Relaxed surfaces of HfTi4Te10 (C2/m)

Miller indices refer to the conventional cell with roughly a = 6.6 Å, b = 19.1 Å, c = 6.7 Å, beta = 90.1°. A slab's termination, or an adsorbate's site, needn't be the most stable one. Unless it was free, the lattice is the bulk crystal's, which may come from another functional.

A (001) slab (2 Hf, 20 Te and 8 Ti atoms), relaxed in RPBE:
30
Lattice="6.6212 0 0 -3.3106 9.5547 0 0 0 25.1388" pbc="T T F"
Te 4.351 0 6.106
Te 1.128 1.974 6.105
Te 4.419 3.822 6.145
Te 1.108 5.733 6.145
Te -2.183 7.581 6.105
Hf 6.619 0 7.883
Ti 3.308 1.927 7.883
Ti -0.002 3.844 7.883
Ti 3.308 5.711 7.883
Ti -0.002 7.628 7.883
Te 2.198 3.822 9.62
Te -1.112 5.733 9.62
Te 2.266 0 9.659
Te 5.489 1.974 9.66
Te 2.178 7.581 9.66
Te 4.359 0 15.48
Te 1.137 1.974 15.478
Te 4.427 3.822 15.519
Te 1.116 5.733 15.519
Te -2.174 7.581 15.478
Hf 0.006 0 17.256
Ti 3.317 1.927 17.256
Ti 0.006 3.844 17.256
Ti 3.317 5.711 17.256
Ti 0.006 7.628 17.256
Te 2.275 0 19.033
Te 5.497 1.974 19.034
Te 2.207 3.822 18.994
Te -1.104 5.733 18.994
Te 2.187 7.581 19.034

A (001) slab with H added as an adsorbate (1 H, 2 Hf, 20 Te and 8 Ti atoms), relaxed in RPBE with the first 15 atoms held:
31
Lattice="6.6212 0 0 -3.3106 9.5547 0 0 0 25.1388" pbc="T T F"
Te 4.351 0 4.856
Te 1.128 1.974 4.855
Te 4.419 3.822 4.895
Te 1.108 5.733 4.895
Te -2.183 7.581 4.855
Hf 6.619 0 6.633
Ti 3.308 1.927 6.633
Ti -0.002 3.844 6.633
Ti 3.308 5.711 6.633
Ti -0.002 7.628 6.633
Te 2.266 0 8.409
Te 5.489 1.974 8.41
Te 2.198 3.822 8.37
Te -1.112 5.733 8.37
Te 2.178 7.581 8.41
Te 1.112 1.961 14.136
Te -2.161 7.568 14.139
Te 1.056 9.54 14.122
Te 4.441 3.791 14.18
Te 1.119 5.694 14.219
Ti 3.267 1.903 15.887
Ti 3.367 5.674 15.888
Ti 0.036 7.642 15.893
Hf 3.304 9.537 15.912
Ti -0.004 3.814 15.962
H 0.4 4.567 17.628
Te 5.48 1.932 17.702
Te 2.329 3.768 17.709
Te -1.161 5.849 17.716
Te 2.202 7.554 17.696
Te -1.04 9.542 17.685

A (001) slab with H added as an adsorbate (1 H, 2 Hf, 20 Te and 8 Ti atoms), relaxed in RPBE with the first 15 atoms held:
31
Lattice="6.6212 0 0 -3.3106 9.5547 0 0 0 25.1388" pbc="T T F"
Te 4.351 0 4.856
Te 1.128 1.974 4.855
Te 4.419 3.822 4.895
Te 1.108 5.733 4.895
Te -2.183 7.581 4.855
Hf 6.619 0 6.633
Ti 3.308 1.927 6.633
Ti -0.002 3.844 6.633
Ti 3.308 5.711 6.633
Ti -0.002 7.628 6.633
Te 2.266 0 8.409
Te 5.489 1.974 8.41
Te 2.198 3.822 8.37
Te -1.112 5.733 8.37
Te 2.178 7.581 8.41
Te 1.14 1.953 14.141
Te -2.171 7.601 14.141
Te 4.379 0 14.194
Te 4.436 3.814 14.183
Te 1.125 5.741 14.183
Ti 3.296 1.947 15.922
Ti 0.047 3.819 15.89
Ti 3.358 5.736 15.89
Ti -0.015 7.608 15.922
Hf 0.026 0 15.96
Te 2.299 0 17.723
H 5.707 0 17.729
Te 2.216 3.855 17.662
Te -1.095 5.699 17.662
Te 5.468 2.072 17.756
Te 2.157 7.483 17.756

A (001) slab with H added as an adsorbate (1 H, 2 Hf, 20 Te and 8 Ti atoms), relaxed in RPBE with the first 15 atoms held:
31
Lattice="6.6212 0 0 -3.3106 9.5547 0 0 0 25.1388" pbc="T T F"
Te 4.351 0 4.856
Te 1.128 1.974 4.855
Te 4.419 3.822 4.895
Te 1.108 5.733 4.895
Te -2.183 7.581 4.855
Hf 6.619 0 6.633
Ti 3.308 1.927 6.633
Ti -0.002 3.844 6.633
Ti 3.308 5.711 6.633
Ti -0.002 7.628 6.633
Te 2.266 0 8.409
Te 5.489 1.974 8.41
Te 2.198 3.822 8.37
Te -1.112 5.733 8.37
Te 2.178 7.581 8.41
Te 4.429 0.076 13.897
Te 1.188 1.913 13.895
Te 0.97 5.746 14.025
Te -2.172 7.57 14.027
Te 4.417 3.852 14.056
Ti 3.361 1.958 15.745
Ti 0.084 3.594 15.707
Ti 3.035 5.719 15.701
Ti 0.088 7.923 15.72
Hf -3.261 9.554 15.749
Te -1.115 5.751 17.095
Te 2.198 3.807 17.508
Te 2.173 7.621 17.546
Te 2.286 0.034 17.571
Te 5.52 1.971 17.561
H -1.126 5.733 18.785

A (001) slab (2 Hf, 20 Te and 8 Ti atoms), relaxed in RPBE with the first 15 atoms held:
30
Lattice="6.6212 0 0 -3.3106 9.5547 0 0 0 25.1388" pbc="T T F"
Te 4.351 0 4.856
Te 1.128 1.974 4.855
Te 4.419 3.822 4.895
Te 1.108 5.733 4.895
Te -2.183 7.581 4.855
Hf 6.619 0 6.633
Ti 3.308 1.927 6.633
Ti -0.002 3.844 6.633
Ti 3.308 5.711 6.633
Ti -0.002 7.628 6.633
Te 2.266 0 8.409
Te 5.489 1.974 8.41
Te 2.198 3.822 8.37
Te -1.112 5.733 8.37
Te 2.178 7.581 8.41
Te 4.626 0.017 14.25
Te 1.403 1.991 14.249
Te -1.908 7.598 14.249
Te 4.695 3.839 14.29
Te 1.384 5.75 14.29
Hf 0.273 0.018 16.026
Ti 3.584 1.944 16.025
Ti 0.274 3.861 16.026
Ti 3.584 5.729 16.026
Ti 0.273 7.646 16.026
Te 2.543 0.017 17.801
Te 5.766 1.991 17.803
Te 2.475 3.839 17.762
Te -0.835 5.75 17.762
Te 2.455 7.598 17.803
